Relaxed structures from a DFT study of these cases:
- bis(ethylcyclopentadienyl)ruthenium adsorbed on a full inhibitor layer of butylphosphonic acid (bound by BuPO3H2 + OH* → PC4H10O3* + H2O; 3.4 per nm²) on amorphous TiO2 with 4.1 OH per nm²
- the reaction [C4H9O3P]H* + Ru(EtCp)2 → [C4H9O3P]Ru(EtCp)* + EtCpH (Ru(EtCp)2 = bis(ethylcyclopentadienyl)ruthenium) at a full inhibitor layer of butylphosphonic acid (bound by BuPO3H2 + OH* → PC4H10O3* + H2O; 3.4 per nm²) on amorphous TiO2 with 4.1 OH per nm²
- the reaction O-H* + Ru(EtCp)2 → O-Ru(EtCp)* + EtCpH (Ru(EtCp)2 = bis(ethylcyclopentadienyl)ruthenium) at a full inhibitor layer of butylphosphonic acid (bound by BuPO3H2 + OH* → PC4H10O3* + H2O; 3.4 per nm²) on amorphous TiO2 with 4.1 OH per nm²
- bis(ethylcyclopentadienyl)ruthenium adsorbed on a full inhibitor layer of butylphosphonic acid (bound by BuPO3H2 + OH* → PC4H10O3* + H2O; 3.4 per nm²), less one molecule per cell, on amorphous TiO2 with 4.1 OH per nm²
- the reaction O-H* + Ru(EtCp)2 → O-Ru(EtCp)* + EtCpH (Ru(EtCp)2 = bis(ethylcyclopentadienyl)ruthenium) at a full inhibitor layer of butylphosphonic acid (bound by BuPO3H2 + OH* → PC4H10O3* + H2O; 3.4 per nm²), less one molecule per cell, on amorphous TiO2 with 4.1 OH per nm²
- the reaction [C4H9O3P]H* + Ru(EtCp)2 → [C4H9O3P]Ru(EtCp)* + EtCpH (Ru(EtCp)2 = bis(ethylcyclopentadienyl)ruthenium) at a full inhibitor layer of butylphosphonic acid (bound by BuPO3H2 + OH* → PC4H10O3* + H2O; 3.4 per nm²), less one molecule per cell, on amorphous TiO2 with 4.1 OH per nm²

They can include metastable forms and reference structures, such as a clean host or a free molecule. Learned potentials proposed many of the starting structures, and made any amorphous part.

A slab (C16H42O83P4Ti36), relaxed in r2SCAN+rVV10 with the first 47 atoms held:
181
Lattice="13 0 0 -6.5 11.2583 0 0 0 30" pbc="T T F"
O 7.145 3.862 6
O -3.152 5.491 6.403
O 4.19 3.112 6.476
O 3.922 0.177 6.751
Ti 8.773 4.061 6.781
O -2.293 8.465 6.923
O 9.6 2.466 7.042
Ti 5.65 3.967 7.069
Ti -2.344 6.75 7.476
Ti 3.905 1.723 7.724
O 5.365 5.664 7.66
Ti -2.189 10.043 7.885
O -0.652 6.258 7.987
Ti 9.406 1.253 8.396
O 8.118 4.448 8.43
O 4.618 8.38 8.356
O 4.009 11.092 8.418
O 5.609 2.754 8.466
O 7.615 0.843 8.588
O 2.293 1.978 8.579
O -0.467 9.516 8.633
O -3.709 9.711 8.83
Ti 5.281 6.845 9.042
O 4.681 0.531 9.054
O -3.212 6.684 9.059
O 7.301 7.459 9.077
O 1.489 4.777 9.332
O 6.505 10.214 9.357
Ti 4.756 9.804 9.48
Ti 6.247 1.338 9.596
Ti 8.244 5.801 9.605
Ti 0.101 5.889 9.558
Ti -5.105 9.102 9.731
O 9.809 2.031 9.945
O 3.756 6.204 9.909
Ti 1.299 1.832 10.098
Ti 0.307 9.35 10.187
O 2.165 9.78 10.227
O -0.526 1.768 10.281
O 6.402 5.481 10.282
O 0.693 7.411 10.531
Ti 2.87 4.807 10.566
O -1.097 5.112 10.661
O 4.293 3.589 10.766
O 5.373 8.192 10.752
O -0.17 11.157 10.923
O 1.778 0.325 10.963
O 6.78 2.573 11.084
O 8.877 5.018 11.146
Ti 10.988 1.417 11.197
O 1.814 3.083 11.342
O 4.396 10.717 11.269
Ti 5.808 4.257 11.438
O -4.469 8.795 11.444
O -1.359 8.971 11.35
Ti -2.463 4.956 11.809
Ti 2.682 10.112 11.943
O 10.684 3.064 12.129
O 1.994 5.531 12.104
O 8.808 0.703 12.157
O 4.702 5.615 12.342
Ti 1.527 7.305 12.268
O 3.148 8.159 12.348
Ti -2.906 8.582 12.276
Ti 5.084 7.536 12.375
O 0.957 9.319 12.413
O -2.528 6.78 12.452
Ti 2.163 0.052 12.745
Ti 7.453 1.775 12.653
Ti -0.718 10.309 12.754
O -2.69 10.507 12.836
O 6.817 7.024 12.98
O 11.923 1.197 13.086
Ti 1.911 3.361 13.215
O 6.276 3.905 13.347
O 6.289 0.69 13.496
O 5.481 9.017 13.486
O 2.212 1.619 13.585
O -2.116 4.823 13.732
O 0.349 6.852 13.7
O -5.565 10.373 13.679
Ti -1.417 3.034 13.811
O 0.304 3.684 13.917
H 0.315 5.903 13.917
O -3.783 8.211 14.014
Ti 7.314 8.396 14.015
Ti 5.347 10.845 13.998
O 8.321 2.595 14.098
O 3.548 10.605 14.137
O 3.28 4.014 14.226
Ti 4.77 4.976 14.151
O -0.887 9.206 14.226
Ti -2.964 6.456 14.354
O 4.313 6.737 14.576
O 8.547 5.556 14.943
H 7.198 0.321 14.992
Ti 7.438 4.174 15.034
O 1.596 8.724 15.183
O 10.722 2.588 15.289
Ti -0.172 7.961 15.391
O -1.81 7.008 15.538
O 7.957 0.318 15.61
O 12.307 0.022 15.745
Ti 9.069 1.9 15.746
O 5.893 4.905 15.657
O 6.782 7.954 15.698
Ti 2.67 9.922 15.813
Ti 5.077 7.44 16.059
O 0.613 6.214 16.246
O 4.201 8.948 16.258
O 8.119 3.184 16.506
O 10.136 0.585 16.846
O 0.809 3.798 16.979
H -1.95 4.594 17.018
P 11.696 0.584 17.079
H 0.175 2.995 17.139
O -0.27 8.726 17.146
P 0.301 5.21 17.328
O -0.73 1.902 17.47
O 1.985 9.807 17.633
O 4.722 6.598 17.737
C -1.423 5.136 17.812
H -1.811 6.158 17.803
P 0.715 9.21 18.241
H 4.901 9.793 18.266
H 6.577 10.361 18.269
C 5.534 10.671 18.398
H -0.683 11.085 18.373
H 9.427 3.664 18.621
O 1.104 5.612 18.64
H 1.009 6.612 18.855
H 2.632 5.181 19.137
C -0.131 10.52 19.13
H 7.938 0.727 19.187
H -1.147 3.496 19.198
C -1.655 4.463 19.169
P 4.329 6.523 19.208
O 1.096 8.066 19.19
C 9.86 4.247 19.439
H 9.343 5.215 19.424
H 2.516 7.907 19.441
O 3.562 5.197 19.493
O 3.528 7.755 19.674
C 11.82 0.032 19.78
H 6.389 5.607 19.818
H -0.874 10.053 19.782
C 7.297 0.206 19.904
H 10.775 0.347 19.877
H 12.428 0.936 19.876
H 6.378 7.362 19.917
H -1.218 5.079 19.96
C 5.812 6.462 20.183
H 6.671 0.97 20.379
H 2.401 10.142 20.485
H 10.104 2.564 20.779
C 9.61 3.539 20.764
H 5.037 9.426 20.8
H 6.702 9.995 20.788
H 8.544 3.371 20.934
C 5.66 10.319 20.903
C 1.673 10.803 20.967
H 8.756 0.334 21.453
H 9.999 4.118 21.605
H 0.391 9.163 21.585
C 5.589 6.384 21.692
H 5.058 5.458 21.933
H 4.943 7.208 22.011
C 0.898 10.024 22.022
H 7.565 5.638 22.103
H 7.416 7.381 22.219
C 5.462 10.932 22.283
H 12.574 0.57 22.406
H 4.419 11.221 22.432
C 6.907 6.44 22.457
H 0.147 10.655 22.505
H 1.568 9.646 22.797
H 5.729 10.232 23.077
C 6.711 6.323 23.961
H 6.228 5.378 24.22
H 6.078 7.13 24.337
H 7.662 6.368 24.493

A slab (C30H60O83P4RuTi36), relaxed in r2SCAN+rVV10 with the first 47 atoms held:
214
Lattice="13 0 0 -6.5 11.2583 0 0 0 32.5" pbc="T T F"
O 7.145 3.862 6
O -3.152 5.491 6.403
O 4.19 3.112 6.476
O 3.922 0.177 6.751
Ti 8.773 4.061 6.781
O -2.293 8.465 6.923
O 9.6 2.466 7.042
Ti 5.65 3.967 7.07
Ti -2.344 6.75 7.476
Ti 3.905 1.723 7.724
O 5.365 5.664 7.66
Ti -2.189 10.043 7.885
O -0.652 6.258 7.987
Ti 9.406 1.253 8.396
O 8.118 4.448 8.43
O 4.618 8.38 8.356
O 4.009 11.092 8.418
O 5.609 2.754 8.466
O 7.615 0.843 8.588
O 2.293 1.978 8.579
O -0.467 9.516 8.633
O -3.709 9.711 8.83
Ti 5.281 6.845 9.042
O 4.681 0.531 9.054
O -3.212 6.684 9.059
O 7.301 7.459 9.077
O 1.489 4.777 9.332
O 6.505 10.214 9.358
Ti 4.756 9.804 9.48
Ti 6.247 1.338 9.596
Ti 8.244 5.801 9.605
Ti 0.101 5.889 9.558
Ti -5.105 9.102 9.731
O 9.809 2.031 9.945
O 3.756 6.204 9.909
Ti 1.299 1.832 10.098
Ti 0.307 9.35 10.187
O 2.165 9.78 10.227
O -0.526 1.768 10.281
O 6.402 5.481 10.282
O 0.693 7.411 10.531
Ti 2.87 4.807 10.566
O -1.097 5.112 10.661
O 4.293 3.589 10.766
O 5.373 8.192 10.752
O -0.17 11.157 10.923
O 1.778 0.325 10.963
O 6.791 2.561 11.069
Ti 10.987 1.414 11.202
O 8.885 5.03 11.152
O 1.833 3.079 11.337
O -1.353 8.987 11.32
O 4.395 10.695 11.299
Ti 5.827 4.239 11.423
O -4.398 8.826 11.422
Ti -2.465 4.96 11.825
Ti 2.647 10.152 11.918
O 8.8 0.72 12.148
O 10.702 3.066 12.106
O 2.043 5.545 12.107
Ti 1.56 7.316 12.241
Ti -2.855 8.607 12.296
O 4.792 5.64 12.399
Ti 5.089 7.546 12.393
O 3.158 8.188 12.376
O 0.955 9.321 12.42
O -2.501 6.79 12.477
Ti 2.142 0.032 12.726
Ti 7.45 1.818 12.699
Ti -0.703 10.349 12.746
O -2.678 10.558 12.824
O 6.836 7.183 12.944
O 11.91 1.17 13.078
Ti 1.923 3.34 13.202
O 6.386 3.869 13.272
O 6.279 0.716 13.472
O 2.112 1.587 13.589
O -5.656 10.345 13.589
O 0.403 6.85 13.686
Ti -1.393 3.026 13.793
O 0.296 3.767 13.79
O -2.245 4.777 13.776
O 5.308 8.963 13.769
H 0.44 5.907 13.94
O -3.772 8.276 14.031
O 8.422 2.567 14.123
Ti 7.343 8.468 14.079
O -0.984 9.098 14.131
Ti 5.268 10.852 14.062
O 3.348 3.938 14.179
Ti 4.84 4.9 14.206
Ti -2.996 6.479 14.347
O 3.453 10.814 14.345
O 4.349 6.612 14.719
O 8.394 5.76 14.835
Ti 7.578 4.175 14.961
O 10.95 2.454 15.306
Ti -0.204 7.911 15.311
O 1.412 8.956 15.291
O -1.852 6.986 15.566
O 5.95 4.535 15.655
Ti 9.203 1.942 15.819
O 6.791 8.13 15.775
O 5.865 11.166 15.787
H 5.717 1.998 15.946
Ti 2.488 10.185 15.928
O 7.967 0.597 16.038
Ti 5.012 7.753 15.952
O 0.58 6.034 16.077
H -0.67 10.683 16.109
O 8.533 3.477 16.413
O 3.917 9.058 16.415
O 0.873 3.55 16.582
C 5.252 1.422 16.735
H -1.877 4.535 16.782
C 5.37 0.028 16.876
H 0.307 2.741 16.924
H -2.975 10.208 16.928
O 10.271 0.59 16.997
P 0.398 4.93 17.087
P 11.814 0.464 17.153
O -0.316 8.459 17.192
H 9.32 5.721 17.342
C 4.048 1.865 17.429
H 3.743 2.901 17.496
O -0.486 1.719 17.566
O 5.059 6.712 17.563
C -2.356 10.806 17.616
C -1.283 4.732 17.68
O 1.518 10.106 17.845
H -3.249 8.143 17.854
C 3.43 0.811 17.999
H -1.428 6.844 18.023
Ru 7.037 0.879 18.05
H 7.56 3.718 18.214
H 8.125 7.63 18.247
P 0.789 8.791 18.201
H -1.303 3.807 18.263
O 1.322 5.27 18.34
C -3.37 6.057 18.335
H 1.468 6.293 18.345
O 1.841 7.682 18.284
H 4.955 9.637 18.259
H 6.64 10.153 18.342
H 1.362 0.591 18.365
C -1.848 5.932 18.441
C 5.603 10.493 18.438
C -3.825 7.499 18.519
H -2.166 10.151 18.472
H 3.015 4.992 18.732
C 7.435 2.856 18.845
C 2.269 0.811 18.932
H 1.812 2.92 18.973
H 9.137 5.387 19.048
P 4.692 6.394 19.002
H 9.536 2.068 19.091
O 3.945 5.016 19.073
H 2.961 7.712 19.07
H 5.241 2.842 19.211
C 8.481 1.987 19.307
C 6.203 2.381 19.368
H -1.533 5.882 19.49
H -3.678 7.855 19.545
O 3.842 7.513 19.64
H -4.115 11.24 19.643
C 2.054 2.123 19.673
H 6.689 5.344 19.652
H 6.779 7.094 19.67
C 0.017 8.921 19.809
H -0.502 9.876 19.818
C 5.336 11.071 19.829
H 10.768 0.052 19.91
H -0.752 8.145 19.852
H 12.376 0.756 19.953
C 6.166 6.246 19.983
C 7.852 0.973 20.071
C 6.431 1.207 20.142
H 2.948 2.42 20.228
H 1.224 2.046 20.378
H 8.352 0.112 20.494
H 4.516 0.332 20.478
H 1.355 6.661 20.688
H 2.004 9.111 20.692
H 5.209 9.152 20.77
H 6.792 9.905 20.896
C 5.714 10.105 20.944
C 5.42 0.57 21.046
C 1.002 8.769 20.98
H -0.69 10.89 21.44
C 5.983 6.26 21.503
C 1.098 7.34 21.505
H 5.851 4.137 21.702
H 4.293 4.935 21.651
H 5.428 7.156 21.797
H 0.694 9.42 21.805
H 4.554 2.376 21.892
H 6.979 6.355 21.949
H 0.108 7.029 21.859
C 5.305 5.017 22.058
C 5.049 1.467 22.229
H 3.112 7.489 22.269
C 5.343 10.637 22.321
H 4.263 10.789 22.398
H 12.326 0.34 22.517
C 2.119 7.207 22.625
H 5.937 1.757 22.795
H 4.369 0.944 22.904
H 2.174 6.182 22.996
H 5.637 9.948 23.114
H 1.869 7.855 23.468
C 5.253 5.017 23.578
H 4.75 4.127 23.96
H 6.258 5.041 24.006
H 4.712 5.891 23.95

A slab (C23H50O83P4RuTi36), relaxed in r2SCAN+rVV10 with the first 47 atoms held:
197
Lattice="13 0 0 -6.5 11.2583 0 0 0 32.5" pbc="T T F"
O 7.145 3.862 6
O -3.152 5.491 6.403
O 4.19 3.112 6.476
O 3.922 0.177 6.751
Ti 8.773 4.061 6.781
O -2.293 8.465 6.923
O 9.6 2.466 7.042
Ti 5.65 3.967 7.07
Ti -2.344 6.75 7.476
Ti 3.905 1.723 7.724
O 5.365 5.664 7.66
Ti -2.189 10.043 7.885
O -0.652 6.258 7.987
Ti 9.406 1.253 8.396
O 8.118 4.448 8.43
O 4.618 8.38 8.356
O 4.009 11.092 8.418
O 5.609 2.754 8.466
O 7.615 0.843 8.588
O 2.293 1.978 8.579
O -0.467 9.516 8.633
O -3.709 9.711 8.83
Ti 5.281 6.845 9.042
O 4.681 0.531 9.054
O -3.212 6.684 9.059
O 7.301 7.459 9.077
O 1.489 4.777 9.332
O 6.505 10.214 9.358
Ti 4.756 9.804 9.48
Ti 6.247 1.338 9.596
Ti 8.244 5.801 9.605
Ti 0.101 5.889 9.558
Ti -5.105 9.102 9.731
O 9.809 2.031 9.945
O 3.756 6.204 9.909
Ti 1.299 1.832 10.098
Ti 0.307 9.35 10.187
O 2.165 9.78 10.227
O -0.526 1.768 10.281
O 6.402 5.481 10.282
O 0.693 7.411 10.531
Ti 2.87 4.807 10.566
O -1.097 5.112 10.661
O 4.293 3.589 10.766
O 5.373 8.192 10.752
O -0.17 11.157 10.923
O 1.778 0.325 10.963
O 6.785 2.574 11.077
O 8.888 5.024 11.148
Ti 10.987 1.419 11.195
O 1.829 3.076 11.34
O 4.389 10.719 11.274
Ti 5.814 4.249 11.436
O -4.459 8.803 11.44
O -1.353 8.98 11.35
Ti -2.461 4.956 11.821
Ti 2.663 10.148 11.948
O 10.688 3.064 12.126
O 2.012 5.53 12.107
O 8.771 0.708 12.168
Ti 1.539 7.308 12.25
Ti -2.891 8.593 12.272
O 4.727 5.616 12.387
Ti 5.077 7.532 12.367
O 3.153 8.15 12.365
O 0.961 9.319 12.425
O -2.518 6.785 12.461
Ti 2.166 0.057 12.737
Ti 7.417 1.81 12.695
Ti -0.699 10.336 12.765
O -2.688 10.514 12.843
O 6.821 7.047 12.97
O 11.922 1.182 13.076
Ti 1.925 3.362 13.207
O 6.326 3.877 13.315
O 6.187 0.754 13.433
O 5.448 9.009 13.504
O 2.21 1.615 13.598
O -5.593 10.386 13.649
O 0.331 6.835 13.661
Ti -1.423 3.029 13.813
O 0.295 3.705 13.826
O -2.181 4.801 13.768
H 0.34 5.888 13.895
O -3.786 8.248 14.007
Ti 7.314 8.416 13.997
Ti 5.344 10.842 13.986
O 8.381 2.606 14.108
O 3.509 10.591 14.134
O 3.307 3.996 14.227
Ti 4.811 4.942 14.195
O -0.887 9.177 14.227
Ti -2.989 6.478 14.348
O 4.371 6.68 14.717
O 8.478 5.666 14.917
Ti 7.525 4.161 15.011
O 1.553 8.719 15.248
O 10.82 2.469 15.298
Ti -0.179 7.889 15.338
H -2.736 10.556 15.397
H 4.776 1.861 15.547
O -1.867 7.033 15.56
O 8.002 0.371 15.652
O 5.923 4.683 15.675
O 6.767 8.067 15.703
O 5.774 11.199 15.745
Ti 9.103 1.875 15.774
Ti 2.614 10.01 15.757
O 0.505 6.001 16.074
Ti 5.08 7.56 16.122
H 1.875 0.585 16.442
O 4.072 8.981 16.359
H -5.004 10.118 16.409
O 8.308 3.3 16.495
C -2.882 10.548 16.479
C 4.958 1.534 16.562
O 0.677 3.547 16.667
H -2.073 4.658 16.735
H -2.617 9.543 16.82
C -4.334 10.865 16.829
O 10.168 0.532 16.923
H 0.119 2.728 17.026
C 4.499 0.294 17.125
P 11.713 0.431 17.136
P 0.216 4.947 17.111
Ru 6.609 0.334 17.153
O -0.238 8.428 17.23
H 6.236 3.141 17.423
H 9.088 5.978 17.382
O -0.622 1.682 17.607
C 5.722 2.205 17.554
C -1.491 4.82 17.647
O 1.606 10.069 17.654
O 5.171 6.676 17.817
H -4.475 10.879 17.914
H -1.685 6.941 18.004
H 6.279 9.739 17.974
H -1.559 3.886 18.213
P 0.919 8.784 18.185
O 3.671 4.713 18.335
H 2.679 4.813 18.343
O 1.941 7.658 18.305
O 1.089 5.296 18.404
C -2.046 6.009 18.436
C 9.428 6.048 18.419
H 1.346 6.289 18.382
C 5.504 10.401 18.373
C 4.934 0.243 18.49
H -3.688 8.205 18.537
H 4.593 9.807 18.454
C 5.728 1.395 18.746
H 9.02 5.167 18.93
P 4.521 5.87 18.935
H 7.796 7.398 18.906
C -4.12 7.33 19.032
H -1.81 10.713 19.182
H 6.242 4.361 19.296
H 2.958 7.293 19.317
H -1.677 5.968 19.467
H 0.325 0.274 19.658
H 6.233 1.636 19.672
C 5.919 10.926 19.745
C 0.27 9.059 19.845
H -0.792 9.287 19.787
C 5.793 5.13 19.933
O 3.672 6.783 19.86
H 1.107 11.037 19.992
H 11.644 0.335 20.139
H 6.558 5.896 20.084
H -3.892 7.402 20.1
H 6.92 9.112 20.301
H 4.271 2.893 20.373
H 0.351 8.093 20.355
C 1.027 10.142 20.616
C 6.149 9.771 20.716
H 5.237 9.165 20.779
H 2.056 9.811 20.801
H 3.233 4.152 20.99
C 4.144 3.587 21.208
C 5.333 4.544 21.276
H 6.192 4.02 21.708
H -0.678 10.805 21.739
C 0.356 10.498 21.937
H 5.098 5.364 21.96
H 7.627 1.262 22.066
C 6.563 10.232 22.106
H -5.502 10.799 22.071
H 3.079 2.181 22.474
C 3.967 2.813 22.507
H 5.802 10.88 22.548
H 0.293 9.607 22.571
C 7.59 0.352 22.673
H 4.83 2.169 22.699
H 6.712 9.385 22.78
H 8.621 0.065 22.891
H 3.865 3.488 23.36
H 7.104 0.6 23.618

A slab (C30H60O83P4RuTi36), relaxed in r2SCAN+rVV10 with the first 47 atoms held:
214
Lattice="13 0 0 -6.5 11.2583 0 0 0 32.5" pbc="T T F"
O 7.145 3.862 6
O -3.152 5.491 6.403
O 4.19 3.112 6.476
O 3.922 0.177 6.751
Ti 8.773 4.061 6.781
O -2.293 8.465 6.923
O 9.6 2.466 7.042
Ti 5.65 3.967 7.07
Ti -2.344 6.75 7.476
Ti 3.905 1.723 7.724
O 5.365 5.664 7.66
Ti -2.189 10.043 7.885
O -0.652 6.258 7.987
Ti 9.406 1.253 8.396
O 8.118 4.448 8.43
O 4.618 8.38 8.356
O 4.009 11.092 8.418
O 5.609 2.754 8.466
O 7.615 0.843 8.588
O 2.293 1.978 8.579
O -0.467 9.516 8.633
O -3.709 9.711 8.83
Ti 5.281 6.845 9.042
O 4.681 0.531 9.054
O -3.212 6.684 9.059
O 7.301 7.459 9.077
O 1.489 4.777 9.332
O 6.505 10.214 9.358
Ti 4.756 9.804 9.48
Ti 6.247 1.338 9.596
Ti 8.244 5.801 9.605
Ti 0.101 5.889 9.558
Ti -5.105 9.102 9.731
O 9.809 2.031 9.945
O 3.756 6.204 9.909
Ti 1.299 1.832 10.098
Ti 0.307 9.35 10.187
O 2.165 9.78 10.227
O -0.526 1.768 10.281
O 6.402 5.481 10.282
O 0.693 7.411 10.531
Ti 2.87 4.807 10.566
O -1.097 5.112 10.661
O 4.293 3.589 10.766
O 5.373 8.192 10.752
O -0.17 11.157 10.923
O 1.778 0.325 10.963
O 6.789 2.58 11.079
O 8.881 5.025 11.149
Ti 10.991 1.415 11.195
O 1.822 3.082 11.339
O 4.383 10.715 11.262
Ti 5.807 4.26 11.443
O -4.457 8.798 11.444
O -1.357 8.983 11.354
Ti -2.464 4.956 11.817
Ti 2.673 10.128 11.938
O 10.698 3.061 12.113
O 2.008 5.532 12.107
O 8.793 0.691 12.186
Ti 1.544 7.311 12.245
Ti -2.894 8.587 12.286
O 4.709 5.641 12.359
Ti 5.085 7.554 12.378
O 3.154 8.168 12.363
O 0.956 9.32 12.425
O -2.518 6.782 12.465
Ti 2.172 0.069 12.75
Ti 7.44 1.796 12.668
Ti -0.706 10.347 12.754
O -2.687 10.513 12.855
O 6.81 7.046 12.998
O 11.942 1.178 13.075
Ti 1.927 3.379 13.207
O 6.279 3.916 13.33
O 6.184 0.765 13.415
O 5.475 9.053 13.484
O 2.233 1.635 13.598
O 0.357 6.849 13.669
O -5.542 10.392 13.707
Ti -1.408 3.025 13.797
O -2.171 4.798 13.75
O 0.311 3.714 13.856
H 0.368 5.903 13.907
O 8.375 2.675 14.036
O -3.785 8.22 14.023
Ti 7.315 8.426 14.018
Ti 5.349 10.867 14.048
O 3.287 4.04 14.245
Ti 4.782 5 14.177
O -0.894 9.189 14.235
O 3.575 10.627 14.231
Ti -2.976 6.452 14.364
O 4.318 6.748 14.657
Ti 7.472 4.178 15.016
O 8.505 5.632 14.983
O 10.811 2.483 15.263
Ti -0.152 7.922 15.327
O 1.541 8.781 15.308
H 5.441 1.946 15.39
O -1.812 6.986 15.543
O 8.032 0.396 15.551
Ti 9.068 1.858 15.678
O 5.871 4.753 15.675
O 6.718 8.068 15.699
O 12.349 0.013 15.821
Ti 2.537 10.107 15.886
O 0.673 6.082 16.109
Ti 5.012 7.602 16.093
C 4.792 1.577 16.166
H -1.174 10.666 16.189
H -3.596 9.009 16.418
O 4.061 9.024 16.431
O 8.164 3.203 16.458
C 4.741 0.214 16.605
O 0.779 3.61 16.733
H 3.608 3.355 16.799
O 10.161 0.596 16.933
C 3.818 2.301 16.898
H 0.109 2.827 17.033
H -1.885 4.612 17.049
H -4.984 9.955 16.955
P 11.71 0.572 17.134
P 0.425 5.039 17.167
O -0.318 8.52 17.202
C -4.157 9.332 17.297
C 3.735 0.09 17.621
O -0.704 1.885 17.565
H 6.377 0.467 17.763
C 3.173 1.39 17.79
C -1.258 5.117 17.793
H -1.543 6.173 17.758
O 5.027 6.647 17.779
H -4.576 8.439 17.766
O 1.613 10.105 17.754
P 0.782 8.911 18.204
H 5.353 9.683 18.226
Ru 5.309 1.509 18.301
C -3.24 10.087 18.256
H 8.145 2.214 18.446
H 6.33 4.186 18.441
O 1.381 5.337 18.409
H 2.382 1.645 18.482
H 1.455 6.37 18.482
O 1.743 7.747 18.507
H -2.389 9.45 18.498
C 5.576 10.713 18.495
H 9.421 4.18 18.741
H 6.656 10.805 18.652
C 7.245 2.247 19.032
C 6.305 3.305 19.067
H 2.931 5.297 19.056
H 2.898 8.014 19.111
H -1.2 3.482 19.202
C -1.509 4.53 19.181
P 4.618 6.719 19.242
H -3.758 10.328 19.191
C 10.012 4.628 19.547
O 3.749 5.461 19.599
H -3.283 5.685 19.583
O 3.87 8.008 19.608
H -0.68 10.101 19.659
H 3.779 10.792 19.667
H -0.797 8.366 19.833
C -0.084 9.194 19.759
C 4.82 11.116 19.764
H 11.307 0.949 19.859
C 6.792 1.218 19.927
H -0.904 5.061 19.926
C 5.274 2.918 19.983
H 6.675 5.805 19.977
H 6.618 7.558 20.049
H 7.326 0.302 20.11
H 4.386 3.488 20.199
C 6.054 6.648 20.289
C 5.574 1.628 20.525
H 1.828 9.597 20.707
H 9.95 2.889 20.836
C 9.687 3.95 20.871
H 1.306 7.111 20.914
H 5.561 9.44 20.879
C 0.841 9.215 20.989
C 5.44 10.517 21.021
H 8.622 4.013 21.108
H 6.446 10.933 21.154
H -1.673 11.095 21.4
H 3.735 1.207 21.493
C 4.785 0.915 21.573
H 10.245 4.402 21.696
H -1.106 7.285 21.684
C 1.002 7.849 21.66
H 0.444 9.918 21.73
C 5.739 6.584 21.783
H 5.268 5.622 22.011
H 5.008 7.358 22.041
H 3.62 10.302 22.172
H 7.738 6.016 22.339
C 4.603 10.771 22.267
H 10.944 0.583 22.423
C -0.262 7.38 22.371
H 7.433 7.741 22.413
H 1.822 7.91 22.382
C 6.992 6.762 22.633
H -0.114 6.402 22.834
C 5.31 1.235 22.975
H 6.353 0.931 23.078
H 5.254 2.307 23.175
H -0.553 8.082 23.157
H 5.079 10.37 23.164
H 4.725 0.717 23.737
C 6.701 6.646 24.123
H 6.287 5.665 24.364
H 5.974 7.398 24.438
H 7.604 6.783 24.719
